Relaxed surfaces of LuNi4Sn2 (I4/mcm)

Miller indices refer to the conventional cell with roughly a = 7.5 Å, c = 8.0 Å. A slab's termination, or an adsorbate's site, needn't be the most stable one. Unless it was free, the lattice is the bulk crystal's, which may come from another functional.

A (100) slab (12 Lu, 48 Ni and 24 Sn atoms), relaxed in r2SCAN with the first 32 atoms held:
84
Lattice="8.0078 0 0 0 14.8292 0 0 0 26.3619" pbc="T T F"
Lu 2.002 3.707 11.327
Lu 6.006 3.707 11.327
Lu 2.002 11.122 11.327
Lu 6.006 11.122 11.327
Ni 1.348 1.044 12.371
Ni 6.66 1.044 12.371
Ni 2.656 6.37 12.371
Ni 5.352 6.37 12.371
Ni 1.348 8.459 12.371
Ni 6.66 8.459 12.371
Ni 2.656 13.785 12.371
Ni 5.352 13.785 12.371
Sn 4.004 1.177 12.504
Sn 0 6.238 12.504
Sn 4.004 8.592 12.504
Sn 0 13.652 12.504
Sn 0 2.53 13.858
Sn 4.004 4.884 13.858
Sn 0 9.945 13.858
Sn 4.004 12.299 13.858
Ni 2.656 2.663 13.99
Ni 5.352 2.663 13.99
Ni 1.348 4.751 13.99
Ni 6.66 4.751 13.99
Ni 2.656 10.078 13.99
Ni 5.352 10.078 13.99
Ni 1.348 12.166 13.99
Ni 6.66 12.166 13.99
Lu 2.002 0 15.035
Lu 6.006 0 15.035
Lu 2.002 7.415 15.035
Lu 6.006 7.415 15.035
Lu 1.998 14.825 7.961
Lu 6.01 14.825 7.961
Sn 4.004 2.441 8.393
Sn 0 12.374 8.398
Ni 1.374 2.57 8.668
Ni 6.634 2.57 8.668
Ni 2.628 12.25 8.682
Ni 5.38 12.25 8.682
Sn 0 4.736 8.757
Sn 4.004 10.087 8.768
Ni 2.649 4.569 8.931
Ni 5.359 4.569 8.931
Ni 1.356 10.247 8.938
Ni 6.651 10.247 8.938
Sn 4.004 6.322 10.07
Sn 0 8.493 10.077
Sn 0 1.184 10.189
Sn 4.004 13.647 10.192
Ni 2.692 1.078 10.288
Ni 5.316 1.078 10.288
Ni 1.346 6.296 10.254
Ni 6.662 6.296 10.254
Ni 2.66 8.515 10.257
Ni 5.348 8.515 10.257
Ni 1.31 13.751 10.289
Ni 6.698 13.751 10.289
Ni 1.344 2.607 16.105
Ni 6.664 2.607 16.105
Ni 2.658 4.826 16.108
Ni 5.35 4.826 16.108
Ni 1.312 10.044 16.074
Ni 6.696 10.044 16.074
Ni 2.694 12.2 16.073
Ni 5.314 12.2 16.073
Sn 4.004 9.938 16.173
Sn 0 12.304 16.17
Sn 4.004 2.628 16.285
Sn 0 4.799 16.292
Ni 2.648 0.875 17.424
Ni 5.36 0.875 17.424
Ni 1.355 6.553 17.431
Ni 6.653 6.553 17.431
Sn 0 1.035 17.594
Sn 4.004 6.386 17.605
Ni 2.63 8.552 17.694
Ni 5.378 8.552 17.694
Ni 1.376 13.701 17.68
Ni 6.632 13.701 17.68
Sn 0 8.681 17.969
Sn 4.004 13.577 17.964
Lu 2.006 11.127 18.401
Lu 6.002 11.127 18.401

A (100) slab (6 Lu, 24 Ni and 12 Sn atoms), relaxed in r2SCAN with the first 14 atoms held:
42
Lattice="7.4146 0 0 0 8.0078 0 0 0 25.3178" pbc="T T F"
Lu 3.707 2.002 11.327
Lu 3.707 6.006 11.327
Ni 6.37 1.348 12.371
Ni 1.044 2.656 12.371
Ni 1.044 5.352 12.371
Ni 6.37 6.66 12.371
Sn 1.177 0 12.504
Sn 6.238 4.004 12.504
Sn 4.884 0 13.858
Sn 2.53 4.004 13.858
Ni 2.663 1.348 13.99
Ni 4.751 2.656 13.99
Ni 4.751 5.352 13.99
Ni 2.663 6.66 13.99
Lu 0 2.002 7.989
Lu 0 6.006 7.989
Sn 2.504 0 8.372
Sn 4.91 4.004 8.372
Ni 4.721 1.367 8.732
Ni 2.694 2.637 8.732
Ni 2.694 5.37 8.732
Ni 4.721 6.641 8.732
Sn 6.222 0 10.171
Sn 1.192 4.004 10.171
Ni 1.099 1.31 10.279
Ni 6.315 2.694 10.279
Ni 6.315 5.314 10.279
Ni 1.099 6.698 10.279
Lu 0 2.002 15.032
Lu 0 6.006 15.032
Ni 4.801 1.347 16.083
Ni 2.613 2.657 16.083
Ni 2.613 5.351 16.083
Ni 4.801 6.661 16.083
Sn 2.643 0 16.255
Sn 4.771 4.004 16.255
Ni 0.998 1.367 17.472
Ni 6.416 2.636 17.472
Ni 6.416 5.371 17.472
Ni 0.998 6.64 17.472
Sn 6.291 0 17.624
Sn 1.124 4.004 17.624

A (310) slab (10 Lu, 40 Ni and 20 Sn atoms), relaxed in r2SCAN with the first 20 atoms held:
70
Lattice="8.0078 0 0 -4.0039 11.7235 0 0 0 25.6428" pbc="T T F"
Sn 0 9.695 10.905
Ni -2.656 9.527 10.989
Ni 2.656 9.527 10.989
Ni 2.656 6.886 12.309
Ni 5.352 6.886 12.309
Sn 0 6.718 12.393
Sn 0 2.773 12.505
Ni 2.656 2.857 12.673
Ni 5.352 2.857 12.673
Lu 2.002 0 12.821
Lu 6.006 0 12.821
Ni -1.348 8.867 12.97
Ni 1.348 8.867 12.97
Sn 4.004 8.951 13.138
Sn 4.004 5.006 13.249
Ni -1.348 4.838 13.333
Ni 1.348 4.838 13.333
Sn 4.004 2.028 14.738
Ni 1.348 2.196 14.654
Ni 6.66 2.196 14.654
Sn 4.004 0.274 7.73
Sn 4.004 4.468 7.74
Ni -1.365 4.553 7.914
Ni 1.365 4.553 7.914
Ni 1.328 0.336 7.985
Ni 6.68 0.336 7.985
Sn 0 6.753 8.12
Sn 0 2.508 8.329
Ni 2.617 6.556 8.327
Ni 5.391 6.556 8.327
Lu -2.012 9.391 8.354
Lu 2.012 9.391 8.354
Ni 2.671 2.424 8.544
Ni 5.336 2.424 8.544
Ni -1.347 11.594 9.978
Ni 1.347 11.594 9.978
Sn 4.004 11.429 10.056
Sn 4.004 7.459 10.164
Ni -1.305 7.527 10.298
Ni 1.305 7.527 10.298
Lu 1.939 4.692 10.465
Lu 6.069 4.692 10.465
Ni 1.342 1.876 10.588
Ni 6.666 1.876 10.588
Sn 4.004 1.952 10.729
Sn 0 9.771 14.914
Ni -2.662 9.848 15.055
Ni 2.662 9.848 15.055
Lu -2.065 7.031 15.177
Lu 2.065 7.031 15.177
Ni 2.699 4.196 15.344
Ni 5.309 4.196 15.344
Sn 0 4.265 15.479
Sn 0 0.294 15.587
Ni 2.657 0.13 15.665
Ni 5.35 0.13 15.665
Ni -1.333 9.299 17.099
Ni 1.333 9.299 17.099
Lu 1.992 2.332 17.289
Lu 6.016 2.332 17.289
Ni -1.387 5.168 17.316
Ni 1.387 5.168 17.316
Sn 4.004 9.216 17.314
Sn 4.004 4.971 17.522
Ni 2.639 7.171 17.729
Ni 5.369 7.171 17.729
Ni -2.676 11.387 17.658
Ni 2.676 11.387 17.658
Sn 0 7.255 17.903
Sn 0 11.45 17.913

A (111) slab (10 Lu, 40 Ni and 20 Sn atoms), relaxed in r2SCAN:
70
Lattice="10.4858 0 0 5.2429 9.5715 0 0 0 26.206" pbc="T T F"
Sn 4.216 5.258 7.698
Ni 2.708 3.345 8.238
Sn 13.082 9.563 8.439
Ni 11.243 4.827 8.523
Ni 6.291 6.297 8.571
Ni 9.498 6.398 8.578
Sn 7.98 4.415 8.82
Lu 5.252 2.217 8.928
Lu 10.518 2.252 8.932
Ni 14.563 7.518 9.032
Ni 11.669 7.423 9.089
Ni 2.632 1.146 9.275
Ni 13.123 5.64 9.65
Sn 6.272 8.701 9.562
Sn 9.49 8.716 9.602
Ni 7.866 2.169 9.971
Ni 7.879 6.734 10.328
Ni 9.398 0.215 10.541
Ni 6.351 0.227 10.559
Sn 2.601 3.374 10.681
Lu 10.456 5.492 10.915
Lu 5.288 5.575 10.907
Sn 13.14 7.775 11.177
Ni 1.176 1.263 11.261
Ni 4.085 1.274 11.254
Ni 7.856 4.32 11.428
Ni 7.874 8.914 11.736
Sn 6.194 2.411 12.023
Sn 9.535 2.387 12.029
Ni 13.117 5.492 12.226
Ni 7.862 0.451 12.507
Ni 4.078 3.528 12.774
Ni 11.655 3.535 12.788
Sn 7.857 6.662 12.804
Lu 10.429 8.848 13.113
Lu 5.3 8.857 13.093
Sn 2.629 1.471 13.402
Ni 6.408 4.606 13.432
Ni 9.317 4.598 13.418
Ni 13.11 7.683 13.699
Ni 7.855 2.642 13.98
Sn 4.292 5.722 14.183
Sn 11.437 5.746 14.177
Ni 7.855 8.791 14.47
Ni 2.63 3.813 14.778
Ni 9.31 6.87 14.945
Sn 7.832 0.359 15.029
Ni 6.401 6.86 14.952
Lu 5.198 2.558 15.298
Lu 10.516 2.641 15.291
Sn 7.885 4.76 15.525
Ni 14.621 7.907 15.647
Ni 11.573 7.919 15.665
Ni 2.607 1.399 15.878
Ni 13.106 5.964 16.235
Ni 7.849 2.494 16.556
Sn 6.239 8.989 16.604
Sn 9.456 9.004 16.644
Ni 7.854 6.987 16.931
Ni 9.303 0.71 17.117
Ni 6.409 0.615 17.174
Lu 5.234 5.917 17.278
Lu 10.454 5.881 17.274
Sn 2.506 3.718 17.386
Ni 0.988 1.736 17.628
Ni 4.195 1.836 17.635
Ni 9.729 3.306 17.683
Sn 13.132 8.142 17.767
Ni 7.777 4.788 17.968
Sn 6.27 2.875 18.508

A (110) slab (8 Lu, 32 Ni and 16 Sn atoms), relaxed in r2SCAN:
56
Lattice="8.0078 0 0 0 10.4858 0 0 0 25.7258" pbc="T T F"
Lu 2.002 0 8.043
Lu 6.006 0 8.043
Sn 4.004 2.494 8.461
Sn 0 7.992 8.461
Ni 1.253 2.431 8.798
Ni 6.755 2.431 8.798
Ni 2.751 8.055 8.798
Ni 5.257 8.055 8.798
Sn 0 4.338 10.046
Sn 4.004 6.148 10.046
Ni 2.622 4.023 10.097
Ni 5.385 4.023 10.097
Ni 1.381 6.463 10.097
Ni 6.626 6.463 10.097
Sn 0 0.927 10.438
Ni 2.645 1.177 10.369
Ni 5.362 1.177 10.369
Ni 1.359 9.308 10.369
Ni 6.649 9.308 10.369
Sn 4.004 9.559 10.438
Ni 1.323 2.714 11.751
Ni 6.684 2.714 11.751
Ni 2.681 7.772 11.751
Ni 5.327 7.772 11.751
Sn 4.004 2.744 11.868
Sn 0 7.741 11.868
Lu 2.002 5.243 12.737
Lu 6.006 5.243 12.737
Lu 2.002 0 12.989
Lu 6.006 0 12.989
Sn 0 2.498 13.858
Sn 4.004 7.987 13.858
Ni 2.681 2.529 13.975
Ni 5.327 2.529 13.975
Ni 1.323 7.957 13.975
Ni 6.684 7.957 13.975
Sn 4.004 4.316 15.288
Sn 0 6.169 15.288
Ni 1.359 4.065 15.357
Ni 6.649 4.065 15.357
Ni 2.645 6.42 15.357
Ni 5.362 6.42 15.357
Ni 1.381 1.22 15.628
Ni 6.626 1.22 15.628
Ni 2.622 9.266 15.628
Ni 5.385 9.266 15.628
Sn 4.004 0.905 15.68
Sn 0 9.581 15.68
Ni 2.751 2.812 16.928
Ni 5.257 2.812 16.928
Ni 1.253 7.674 16.928
Ni 6.755 7.674 16.928
Sn 0 2.749 17.265
Sn 4.004 7.737 17.265
Lu 2.002 5.243 17.683
Lu 6.006 5.243 17.683
